Relaxed structures: amorphous SiO2/HfO2 with an oxide layer of 50% Ba and 50% Mo

Each slab has the added oxide between SiO2 below and HfO2 above. Learned potentials melted, quenched and relaxed it. DFT then relaxed only its middle, for up to 12 steps.

A slab (Ba4Hf24Mo4O112Si24), relaxed in r2SCAN:
168
Lattice="10.5 0 0 0 10.5 0 0 0 30" pbc="T T F"
O 1.498 8.148 5.073
O 4.139 8.991 5.202
O 9.318 9.075 5.175
O 6.758 9.815 5.442
O 3.448 6.298 5.493
Si 2.994 7.885 5.676
Si 0.307 8.926 5.864
O 0.81 10.486 5.967
Si 5.265 9.789 6.128
Si 8.231 9.89 6.101
O 5.073 0.924 6.303
O 8.931 0.849 6.492
O 4.364 3.748 6.533
O 0.397 2.699 6.745
Si 3.603 5.219 6.753
Si 0.012 1.104 6.855
Si 4.455 2.186 7.14
O 2.082 4.79 7.184
O 2.952 1.601 7.338
O 2.825 8.132 7.283
O 10.45 8.149 7.282
O 5.263 8.869 7.506
O 8.076 9.159 7.534
Si 1.056 3.74 7.854
O 4.382 6.175 7.861
O 8.307 6.559 7.953
Si 4.171 7.804 8.142
Si 9.045 8.014 8.112
O 0.596 0.721 8.354
O 5.297 2.321 8.539
Si 2.056 1.378 8.671
O 6.665 4.502 8.654
O 10.365 4.466 8.66
O 1.782 2.915 9.092
Si 7.598 5.709 9.241
O 2.928 0.334 9.502
Si 5.714 3.531 9.559
O 9.305 8.135 9.695
O 4.014 8.336 9.664
Si 10.057 4.311 10.225
O 4.295 3.983 10.274
O 8.752 5.215 10.266
Si 3.766 9.782 10.367
O 6.646 6.155 10.568
O 9.707 2.809 10.742
O 6.693 3.457 10.889
O 5.054 0.017 10.98
O 0.727 4.921 11.139
Si 9.492 8.602 11.223
O 0.291 9.533 11.319
O 1.206 1.314 11.589
O 8.185 9.47 11.624
Si 6.725 4.92 11.712
O 2.806 9.558 11.658
Si 4.162 3.854 11.926
Si 10.33 2.065 12.038
O 9.856 7.386 12.231
Si 1.416 10.307 12.157
O 4.4 2.291 12.307
Si 5.124 0.845 12.407
O 5.304 4.856 12.518
O 6.704 1.014 12.643
O 2.761 4.31 12.584
Si 1.167 4.525 12.652
O 9.3 1.065 12.794
Si 7.97 0.026 12.854
O 7.896 4.954 12.862
O 0.36 3.181 13.089
O 1.978 7.658 13.148
O 4.762 7.839 13.277
Si 0.431 7.239 13.466
O 4.377 10.497 13.578
O 0.586 5.62 13.686
Mo 3.405 8.787 13.711
O 1.581 10.258 13.744
O 7.908 9.775 14.242
Mo 8.228 4.643 14.73
O 10.365 8.045 14.718
O 9.021 3.19 15.226
O 6.662 4.536 15.373
O 3.387 8.706 15.416
Ba 9.886 0.185 15.506
O 8.891 5.996 15.714
Ba 6.525 7.793 15.656
O 4.247 5.838 16.321
O 5.101 1.747 16.351
O 1.476 6.38 16.4
Ba 2.791 0.6 16.625
O 7.754 0.995 16.618
Hf 10.291 7.554 16.705
O 2.245 3.941 17.134
O 8.621 8.623 17.081
O 1.043 9.048 17.146
O 5.29 9.675 17.133
Mo 6.187 0.794 17.303
Mo 2.84 5.647 17.265
Ba 8.576 3.433 18.155
O 0.261 1.97 18.629
O 3.011 7.199 18.578
O 6.288 2.022 18.714
O 10.229 7.356 18.774
O 3.348 2.167 18.942
O 0.089 4.766 18.913
O 6.655 7.549 18.859
O 6.45 4.726 18.982
O 3.208 9.875 19.001
O 6.78 10.113 19.012
O 3.355 4.795 19.081
Hf 1.545 3.381 19.242
Hf 1.399 8.748 19.224
Hf 8.458 8.703 19.203
O 10.165 9.896 19.197
Hf 5.036 8.769 19.261
Hf 4.949 3.476 19.506
O 8.526 1.965 20.365
Hf 10.276 0.941 20.464
Hf 10.194 5.979 20.478
Hf 6.762 6.057 20.453
Hf 3.238 0.842 20.555
Hf 6.859 0.929 20.617
Hf 3.146 6.174 20.593
O 4.859 7.284 20.604
O 8.497 7.255 20.591
O 1.446 7.291 20.679
O 1.541 2.04 20.82
O 5.039 2.032 20.911
O 8.483 4.824 20.946
O 1.54 10.008 20.932
O 5.007 9.97 20.91
O 1.548 4.719 20.983
O 8.376 9.966 20.998
O 4.955 4.768 21.055
O 3.229 0.641 22.642
O 6.749 0.643 22.647
O 10.244 0.649 22.647
O 3.245 5.894 22.645
O 6.727 5.897 22.647
O 10.246 5.898 22.642
O 3.238 3.365 22.828
O 6.734 3.371 22.834
O 10.239 3.375 22.845
O 3.242 8.617 22.836
O 6.746 8.621 22.844
O 10.244 8.621 22.834
Hf 1.492 4.488 23.125
Hf 4.984 4.49 23.13
Hf 8.486 4.486 23.127
Hf 1.493 9.739 23.128
Hf 4.992 9.732 23.126
Hf 8.496 9.74 23.133
Hf 3.236 1.901 24.223
Hf 6.737 1.904 24.225
Hf 10.24 1.902 24.231
Hf 3.241 7.151 24.229
Hf 6.74 7.15 24.231
Hf 10.244 7.154 24.225
O 1.488 0.61 24.603
O 4.987 0.61 24.589
O 8.494 0.612 24.605
O 1.494 5.861 24.597
O 4.986 5.859 24.608
O 8.489 5.861 24.593
O 1.494 3.053 24.654
O 4.984 3.051 24.654
O 8.482 3.051 24.653
O 1.491 8.303 24.655
O 4.991 8.301 24.656
O 8.496 8.301 24.657

A slab (Ba4Hf24Mo4O112Si24), relaxed in r2SCAN:
168
Lattice="10.5 0 0 0 10.5 0 0 0 30" pbc="T T F"
O 9.98 6.447 5.033
O 8.835 9.25 5.053
O 1.002 4.284 5.379
O 8.344 1.584 5.46
Si 9.176 7.733 5.671
O 4.013 0.08 5.834
O 3.7 4.014 5.796
O 8.813 4.104 5.774
O 5.351 8.254 5.827
O 2.123 1.965 5.899
Si 10.143 5.045 5.873
O 7.734 7.048 5.863
Si 8.335 0.041 5.982
O 6.27 3.27 6.045
Si 2.203 3.553 6.204
Si 7.845 2.907 6.295
O 1.362 9.98 6.258
O 6.756 10.362 6.322
O 5.545 5.747 6.415
Si 2.582 0.539 6.487
Si 6.294 7.138 6.544
Si 5.262 9.753 6.45
Si 5.084 4.227 6.613
O 10.095 8.07 6.968
O 9.394 0.018 7.237
Si 0.196 9.522 7.323
O 10.331 5.324 7.475
O 1.98 3.914 7.793
O 7.871 2.614 7.91
O 4.989 9.603 8.037
O 2.798 0.661 8.086
O 6.611 7.559 8.092
O 4.756 4.007 8.182
Si 0.583 4.335 8.522
O 10.26 2.956 8.695
O 0.914 9.46 8.772
Si 5.648 8.468 9.056
Si 8.753 2.497 9.226
Si 3.689 0.879 9.493
Si 4.583 3.64 9.725
O 4.429 7.58 9.739
O 8.127 1.061 9.762
O 0.872 5.26 9.786
O 5.309 0.789 9.893
O 3.48 2.464 9.883
O 6.661 9.214 10.095
Si 1.229 10.08 10.271
Si 6.804 0.322 10.424
O 0.718 1.18 10.432
O 8.469 3.629 10.372
O 4.155 5.007 10.433
O 2.894 10.313 10.43
O 5.953 3.234 10.471
Si 3.987 6.511 10.924
Si 7.169 3.837 11.335
Si 1.153 5.277 11.354
O 0.766 9.159 11.453
O 2.445 6.33 11.556
O 6.929 5.382 11.669
Si 0.603 2.067 11.788
O 1.068 3.672 11.77
O 7.167 0.522 12.018
O 10.453 6.076 12.133
O 4.938 7.015 12.143
O 9.603 1.833 12.345
O 7.352 3.016 12.716
Si 6.312 6.388 12.815
O 7.617 7.489 12.824
O 1.61 1.352 12.866
Si 8.094 1.575 12.893
Mo 9.333 6.999 13.3
Ba 2.373 8.974 13.349
O 10.107 8.312 14.098
O 6.033 5.848 14.235
O 8.223 1.125 14.446
O 9.095 5.867 14.532
Mo 1.617 1.704 14.716
O 3.316 1.95 14.991
O 0.615 3.084 15.057
O 2.386 7.186 15.169
O 1.019 0.258 15.499
O 5.973 1.304 15.592
O 3.743 9.852 15.667
Si 7.567 1.674 15.873
O 7.765 3.221 16.125
O 2.505 4.751 16.368
Mo 4.545 0.624 16.531
Ba 5.826 4.881 16.47
Mo 2.481 6.421 16.728
Ba 9.804 4.548 16.857
Ba 9.426 8.916 16.905
O 8.023 0.834 17.191
O 3.675 1.91 17.415
O 7.922 6.468 17.421
O 0.835 6.829 17.476
O 4.105 6.781 17.45
O 5.211 10.463 18.026
O 5.939 5.276 19.143
O 9.719 0.155 19.186
Hf 7.981 1.458 19.245
O 6.073 2.386 19.228
O 9.625 2.715 19.169
O 2.505 5.464 19.237
O 2.418 0.207 19.274
O 9.63 5.422 19.296
Hf 7.748 6.549 19.349
O 6.032 7.845 19.347
O 9.518 7.959 19.294
O 2.405 2.7 19.425
O 2.531 7.938 19.402
Hf 4.118 1.468 19.454
Hf 4.288 6.615 19.596
Hf 0.792 6.648 19.669
Hf 0.801 1.355 19.773
O 7.575 10.383 20.435
Hf 6.046 3.925 20.725
O 4.446 10.388 20.732
Hf 9.518 4.044 20.813
Hf 2.534 4.107 20.833
Hf 2.565 9.317 20.8
Hf 9.499 9.276 20.792
O 7.736 5.104 20.919
Hf 6.046 9.116 20.863
O 4.314 5.146 21.039
O 7.865 2.578 21.146
O 0.798 5.186 21.125
O 4.287 2.619 21.199
O 0.773 10.426 21.182
O 0.696 2.652 21.316
O 0.727 7.935 21.265
O 4.281 7.886 21.29
O 7.82 7.945 21.288
O 2.525 3.786 22.928
O 6.029 3.791 22.93
O 9.526 3.788 22.924
O 2.54 9.04 22.935
O 6.035 9.042 22.94
O 9.531 9.037 22.937
O 2.531 1.264 23.125
O 6.031 1.267 23.131
O 9.531 1.263 23.119
O 2.531 6.517 23.123
O 6.03 6.518 23.13
O 9.531 6.516 23.123
Hf 0.78 2.382 23.409
Hf 4.28 2.382 23.416
Hf 7.782 2.382 23.413
Hf 0.781 7.633 23.418
Hf 4.282 7.634 23.422
Hf 7.782 7.636 23.423
Hf 2.527 5.047 24.509
Hf 6.029 5.047 24.514
Hf 9.528 5.046 24.507
Hf 2.532 10.298 24.517
Hf 6.032 10.3 24.521
Hf 9.533 10.3 24.515
O 0.779 0.95 24.94
O 4.279 0.95 24.945
O 7.786 0.951 24.942
O 0.777 3.757 24.878
O 4.278 3.757 24.883
O 7.78 3.758 24.881
O 0.78 6.196 24.938
O 4.277 6.196 24.945
O 7.782 6.197 24.943
O 0.784 9.008 24.887
O 4.283 9.01 24.891
O 7.783 9.009 24.895

A slab (Ba4Hf24Mo4O112Si24), relaxed in r2SCAN:
168
Lattice="10.5 0 0 0 10.5 0 0 0 30" pbc="T T F"
O 6.786 10.088 5.096
O 1.712 0.873 5.224
O 9.535 0.22 5.301
O 4.285 0.281 5.289
O 4.627 8.132 5.355
O 3.583 2.873 5.648
O 4.343 5.45 5.603
O 7.779 2.079 5.655
O 2.183 6.984 5.671
Si 5.308 9.598 5.707
Si 8.001 0.454 5.834
Si 3.167 1.306 5.857
Si 0.483 0.132 6.036
O 9.868 6.897 5.98
Si 3.774 6.914 6.067
O 8.024 4.979 6.247
O 0.832 9.074 6.309
Si 4.42 4.039 6.431
Si 0.841 7.464 6.458
Si 7.532 3.424 6.579
O 5.934 3.531 6.637
Si 8.569 6.41 6.87
O 7.524 7.674 7.112
O 5.565 9.463 7.304
O 7.997 10.326 7.363
O 0.487 0.898 7.483
O 3.092 1.121 7.462
O 3.866 6.94 7.711
O 8.294 2.97 7.931
O 3.903 4.361 7.945
Si 7.041 9.083 7.865
O 1.005 6.893 7.982
Si 1.804 0.98 8.427
O 9.058 6.115 8.38
Si 3.947 5.738 8.818
Si 10.362 6.718 9.122
O 1.984 10.103 9.241
O 6.851 8.786 9.425
O 1.796 2.193 9.504
Si 8.283 2.516 9.5
O 5.348 5.844 9.649
O 9.572 1.549 9.804
O 7.003 1.568 9.824
O 10.212 8.186 9.813
O 2.815 5.632 9.976
O 4.334 9.44 10.24
O 0.182 5.705 10.334
Si 2.835 9.865 10.594
O 8.318 3.674 10.673
Si 5.837 9.015 10.676
Si 1.973 2.107 11.116
Si 5.641 6.095 11.231
Si 0.316 8.663 11.249
O 1.965 8.707 11.34
Si 9.776 1.134 11.367
Si 6.835 1.182 11.432
O 2.798 0.746 11.469
Si 2.89 5.029 11.478
O 5.633 7.668 11.535
O 2.81 3.411 11.6
O 6.526 10.091 11.606
O 10.23 10.1 11.589
O 7.018 5.535 11.758
O 0.534 2.057 11.872
Si 0.17 5.938 11.941
O 5.667 2.027 12.037
O 8.359 1.345 12.101
O 4.362 5.436 12.076
Si 8.083 4.352 12.18
O 10.413 7.5 12.314
O 1.702 5.598 12.42
O 9.545 5.029 12.602
O 7.585 3.718 13.545
Ba 4.933 3.258 13.857
O 7.895 9.855 14.024
O 0.748 2.662 15.138
O 6.161 1.337 15.423
Mo 7.6 0.213 15.45
Ba 2.962 8.114 15.626
O 3.393 1.781 15.749
O 1.271 10.325 15.689
O 9.051 1.06 15.947
Ba 8.984 3.996 15.993
Mo 1.645 1.517 16.07
O 5.225 4.122 16.259
O 5.315 7.15 16.631
O 4.428 9.868 16.697
O 7.36 9.459 16.77
O 0.233 5.631 17.054
Hf 4.982 1.283 17.203
O 3.195 5.762 17.179
Mo 5.126 5.439 17.373
Ba 9.929 9.342 17.604
O 7.009 5.405 17.744
O 1.312 1.758 17.818
O 6.903 2.243 17.923
O 1.751 8.114 17.88
Hf 5.701 8.773 17.92
O 3.986 2.539 18.293
Hf 1.552 6.027 18.308
O 5.562 0.116 18.816
O 4.756 5.033 19.094
O 9.137 3.719 19.202
O 9.347 7.21 19.186
O 4.223 8.059 19.168
O 8.897 0.924 19.271
O 6.7 7.624 19.275
Mo 7.687 2.361 19.502
Hf 2.499 2.376 19.567
O 1.454 4.295 19.624
Hf 7.759 5.933 19.588
O 3.027 0.39 19.693
Hf 2.442 8.903 19.672
O 0.536 9.589 20.035
O 6.935 4.01 20.098
O 1.496 7.141 20.306
O 6.516 1.68 20.666
Hf 4.903 0.356 20.812
O 0.883 2.039 20.833
Hf 10.324 3.872 20.842
Hf 10.178 7.682 20.899
Hf 9.966 0.553 20.961
Hf 5.113 4.378 21.015
Hf 5.255 7.635 20.965
O 3.875 2.554 21.177
O 6.477 6.028 21.234
O 6.096 9.393 21.221
O 9.301 5.734 21.278
O 8.938 2.383 21.42
O 3.57 9.16 21.439
O 3.898 5.884 21.456
O 9.028 9.308 21.484
O 4.933 0.581 23.066
O 10.182 0.578 23.064
O 4.933 4.084 23.067
O 10.184 4.08 23.063
O 4.934 7.582 23.065
O 10.183 7.578 23.063
O 2.405 0.581 23.261
O 7.654 0.579 23.259
O 2.405 4.08 23.262
O 7.656 4.079 23.26
O 2.405 7.581 23.26
O 7.654 7.579 23.259
Hf 3.517 2.331 23.55
Hf 8.768 2.329 23.546
Hf 3.518 5.832 23.549
Hf 8.769 5.829 23.546
Hf 3.519 9.332 23.548
Hf 8.768 9.33 23.546
Hf 0.932 0.578 24.65
Hf 0.93 4.079 24.649
Hf 0.93 7.579 24.649
Hf 6.181 7.579 24.649
Hf 6.182 0.579 24.65
Hf 6.183 4.08 24.651
O 4.884 2.333 25.024
O 10.133 2.332 25.021
O 4.884 5.836 25.025
O 10.134 5.831 25.022
O 4.885 9.332 25.024
O 10.134 9.33 25.021
O 2.076 2.329 25.073
O 7.326 2.329 25.072
O 2.075 5.83 25.071
O 7.326 5.828 25.071
O 2.076 9.33 25.073
O 7.327 9.329 25.069

A slab (Ba4Hf24Mo4O112Si24), relaxed in r2SCAN:
168
Lattice="10.5 0 0 0 10.5 0 0 0 30" pbc="T T F"
O 10.209 9.089 5.207
O 7.659 10.104 5.197
O 9.969 1.146 5.294
O 5.818 1.536 5.312
O 5.078 9.391 5.272
O 4.571 6.675 5.388
O 2.568 8.235 5.407
O 1.618 2.688 5.557
Si 9.177 10.267 5.727
Si 6.171 0 5.773
O 4.926 4.071 5.759
O 2.42 5.132 5.798
O 7.561 3.459 5.947
Si 4.148 8.184 5.861
Si 1.2 8.951 5.921
O 1.77 10.483 5.933
Si 0.911 1.338 6.063
Si 6.017 2.934 6.151
Si 4.015 5.354 6.176
Si 1.333 4.062 6.392
O 10.188 4.301 6.399
Si 8.727 3.839 7.036
O 0.701 8.116 7.225
O 6.209 0.022 7.403
O 9.097 10.41 7.367
O 4.386 8.223 7.484
O 0.667 1.459 7.663
O 5.759 2.565 7.722
O 4.184 5.686 7.785
O 1.819 3.884 7.913
O 8.077 5.046 7.897
O 8.884 2.545 8.009
Si 9.695 1.157 8.253
Si 5.887 1.155 8.513
Si 4.749 7.035 8.544
O 6.361 6.863 8.754
Si 0.97 7.788 8.76
O 1.108 6.191 8.874
Si 7.454 5.688 9.237
O 2.231 8.71 9.191
O 4.625 0.211 9.275
Si 1.396 4.651 9.295
O 10.188 8.386 9.626
O 10.116 0.784 9.732
O 6.894 1.394 9.722
O 0.053 3.88 9.861
O 4.41 7.942 9.886
Si 3.459 9.621 9.858
O 6.648 4.534 10.093
O 2.347 0.428 10.228
O 8.592 6.214 10.237
O 2.56 4.624 10.412
Si 0.891 0.691 10.774
O 8.229 9.981 10.772
Si 9.604 9.077 10.964
Si 7.677 0.983 11.055
Si 10.054 3.111 11.214
O 8.686 2.208 11.318
O 0.555 6.501 11.45
O 0.754 2.083 11.605
O 3.687 9.417 11.604
Si 6.29 4.664 11.675
O 4.772 5.263 11.713
O 0.306 9.945 11.666
Si 3.222 4.728 11.898
Ba 6.205 8.063 11.877
Mo 9.533 6.22 12.09
O 8.954 8.071 12.061
O 9.75 4.239 12.306
O 6.721 0.756 12.383
O 3.235 3.161 12.425
O 7.303 5.651 12.443
O 6.237 3.251 12.459
O 2.566 5.62 13.012
Mo 2.896 9.561 13.242
Si 6.203 1.942 13.402
O 2.302 0.809 13.519
O 1.606 8.503 13.578
Si 3.149 2.208 13.688
O 9.83 6.299 13.834
O 4.667 1.639 13.921
O 4.136 9.048 14.307
Ba 8.512 4.206 14.673
O 6.978 2.18 14.764
O 6.988 6.42 14.992
O 2.647 2.931 15.065
Ba 2.087 6.413 15.129
O 10.441 2.659 15.849
O 4.621 5.977 16.266
Ba 5.091 2.872 16.508
Mo 6.317 6.333 16.573
Mo 1.428 2.743 16.68
O 2.191 1.152 17.004
O 1.939 4.467 17.042
O 7.114 4.679 17.018
O 6.832 7.971 17.151
O 0.849 2.708 18.592
O 8.646 2.79 18.847
O 3.388 2.87 18.813
O 6.088 6.191 18.83
O 6.137 2.721 18.86
O 8.595 6.349 18.866
O 0.93 6.421 18.912
O 3.399 6.41 18.868
O 3.449 9.749 18.855
O 0.975 9.769 18.931
O 8.678 9.904 18.85
O 6.207 9.967 18.94
Hf 2.289 0.956 19.147
Hf 7.489 8.19 19.112
Hf 7.506 4.569 19.163
Hf 2.28 4.711 19.157
Hf 7.523 1.081 19.337
Hf 2.255 8.095 19.355
Hf 10.097 2.826 20.345
Hf 4.806 2.84 20.396
Hf 4.845 6.336 20.39
Hf 10.028 6.355 20.359
Hf 4.852 9.827 20.393
Hf 10.086 9.838 20.385
O 3.735 1.072 20.589
O 3.726 4.608 20.616
O 8.996 4.564 20.606
O 8.981 8.115 20.598
O 8.978 1.1 20.733
O 1.012 4.487 20.744
O 3.714 8.081 20.745
O 1.014 1.147 20.772
O 6.259 4.544 20.822
O 6.251 8.065 20.769
O 6.247 1.117 20.905
O 0.983 8.091 20.903
O 5.1 2.832 22.514
O 10.349 2.829 22.51
O 5.103 6.33 22.514
O 10.354 6.332 22.513
O 5.103 9.833 22.515
O 10.352 9.834 22.513
O 2.378 2.831 22.712
O 7.628 2.83 22.71
O 2.381 6.329 22.711
O 7.631 6.331 22.708
O 2.381 9.831 22.711
O 7.629 9.831 22.717
Hf 1.267 1.08 22.996
Hf 6.517 1.081 23
Hf 1.267 4.581 22.997
Hf 6.517 4.58 22.997
Hf 1.269 8.08 22.997
Hf 6.518 8.08 22.999
Hf 3.853 2.83 24.102
Hf 9.104 2.829 24.098
Hf 3.855 6.329 24.1
Hf 9.104 6.329 24.098
Hf 3.854 9.831 24.1
Hf 9.107 9.829 24.101
O 2.709 1.081 24.523
O 5.151 1.082 24.472
O 7.961 1.082 24.525
O 10.402 1.081 24.47
O 2.708 4.581 24.526
O 5.15 4.579 24.471
O 7.959 4.58 24.521
O 10.399 4.58 24.468
O 2.711 8.081 24.522
O 5.151 8.079 24.471
O 7.96 8.078 24.525
O 10.402 8.082 24.469

A slab (Ba4Hf24Mo4O112Si24), relaxed in r2SCAN:
168
Lattice="10.5 0 0 0 10.5 0 0 0 31" pbc="T T F"
O 7.376 3.233 5.325
O 6.539 0.26 5.733
Si 7.037 1.801 6.11
O 9.09 5.178 6.226
O 6.461 5.6 6.279
Si 7.638 4.477 6.366
O 8.537 1.467 6.638
O 4.227 7.091 6.739
O 10.352 9.984 6.695
O 6.605 8.215 6.798
O 0.634 2.072 6.918
O 5.668 2.308 6.85
Si 6.073 9.755 6.95
O 10.481 7.232 6.954
Si 5.798 6.813 7.108
O 4.453 9.65 7.087
Si 9.944 0.983 7.225
O 2.06 8.692 7.22
O 3.15 3.108 7.315
O 0.946 4.693 7.327
Si 10.15 5.696 7.351
Si 0.469 8.68 7.471
Si 3.575 8.362 7.557
Si 1.544 3.213 7.656
O 7.687 3.846 7.864
Si 4.573 2.698 7.976
O 6.627 10.364 8.366
O 5.784 6.479 8.716
O 9.738 0.863 8.825
O 9.519 5.755 8.844
O 4.537 1.378 8.932
O 5.279 3.87 8.891
O 3.736 7.984 9.146
O 0.088 8.867 9.053
O 1.504 2.949 9.244
Si 6.876 3.673 9.249
Si 5.978 0.838 9.497
O 6.96 2.123 9.731
Si 5.017 7.289 9.897
Si 10.295 10.234 9.92
Si 9.148 5.301 10.304
O 7.666 4.546 10.367
O 6.155 8.299 10.475
Si 0.79 3.072 10.714
O 10.44 4.459 10.74
O 8.934 9.973 10.814
O 1.051 10.489 10.86
O 5.718 0.27 10.98
O 4.502 6.519 11.246
O 8.896 6.593 11.226
O 10.113 2.16 11.404
O 2.06 2.993 11.743
Si 5.99 9.357 11.691
O 0.64 6.292 12.409
Si 8.831 9.763 12.399
O 4.634 8.895 12.488
Si 9.667 6.919 12.608
O 7.262 9.438 12.682
Si 4.396 7.26 12.751
O 9.796 8.52 12.855
Si 9.712 2.107 12.999
Ba 1.923 10.033 13.089
Ba 6.516 4.463 13.193
O 2.83 7.25 13.223
O 9.442 0.493 13.264
Si 2.074 3.054 13.381
O 8.576 3.011 13.59
Si 1.736 6.091 13.584
O 2.413 4.617 13.682
O 8.744 6.244 13.733
O 0.616 2.458 13.829
O 5.366 6.681 13.823
O 3.13 2.064 14.098
O 5.629 2.701 14.883
O 0.851 6.365 14.864
Si 8.233 6.449 15.282
O 4.546 0.141 15.536
O 7.204 5.274 15.543
O 7.835 8.015 15.546
Mo 4.371 1.865 15.703
O 2.784 7.029 16.219
O 9.414 6.325 16.407
O 0.604 8.475 16.356
Ba 9.005 3.518 16.453
Ba 5.306 8.016 16.578
O 2.095 0.285 16.726
O 0.981 4.613 16.728
Mo 1.244 6.46 16.767
O 3.355 2.829 16.89
O 5.737 1.742 17.289
Hf 8.919 8.265 17.272
O 7.271 9.976 17.273
Mo 1.353 9.606 17.706
O 9.925 10.009 17.92
O 0.533 2.316 18.332
Hf 2.003 3.635 18.266
O 2.483 5.765 18.319
O 0.102 7.143 18.272
O 7.451 7.429 18.29
Mo 6.801 0.775 18.358
O 2.588 8.543 18.395
O 8.231 2.004 18.453
O 5.504 0.087 19.416
Hf 9.928 1.069 19.521
O 4.929 7.833 19.466
O 0.712 4.627 19.625
O 1.193 10.411 19.551
O 8.268 5.124 19.745
O 8.162 0.015 19.757
O 4.931 5.373 19.785
Hf 6.656 6.708 20.023
Hf 3.244 6.751 19.98
Hf 10.082 6.323 20.062
O 2.88 3.19 20.236
O 1.138 7.465 20.642
O 8.71 7.638 20.591
O 6.385 2.909 20.837
O 9.919 2.598 20.997
Hf 4.899 9.478 21.13
Hf 8.079 3.851 21.239
Hf 4.739 4.008 21.168
Hf 1.144 3.766 21.314
Hf 1.558 9.356 21.297
O 6.442 8.13 21.426
O 3.31 8.207 21.384
Hf 8.134 9.384 21.37
O 10.085 10.3 21.627
O 3.115 0.137 21.731
O 3.009 5.323 21.665
O 6.521 0.087 21.847
O 10.105 5.181 21.803
O 6.587 5.304 21.761
O 1.311 4.124 23.39
O 4.805 4.125 23.389
O 8.308 4.129 23.384
O 1.306 9.375 23.387
O 4.814 9.376 23.385
O 8.304 9.377 23.388
O 1.307 1.4 23.587
O 4.81 1.4 23.581
O 8.308 1.405 23.572
O 1.31 6.65 23.583
O 4.808 6.652 23.579
O 8.307 6.653 23.58
Hf 3.057 0.288 23.87
Hf 6.56 0.285 23.87
Hf 10.055 0.287 23.871
Hf 3.059 5.535 23.875
Hf 6.557 5.537 23.87
Hf 10.058 5.538 23.87
Hf 1.308 2.873 24.975
Hf 4.81 2.87 24.972
Hf 8.308 2.871 24.966
Hf 1.308 8.121 24.971
Hf 4.809 8.121 24.97
Hf 8.307 8.122 24.971
O 3.057 4.163 25.349
O 6.556 4.162 25.34
O 10.056 4.165 25.342
O 3.058 9.414 25.339
O 6.557 9.414 25.346
O 10.053 9.415 25.343
O 3.06 1.722 25.398
O 6.562 1.72 25.395
O 10.053 1.724 25.398
O 3.06 6.974 25.398
O 6.556 6.971 25.397
O 10.058 6.973 25.396
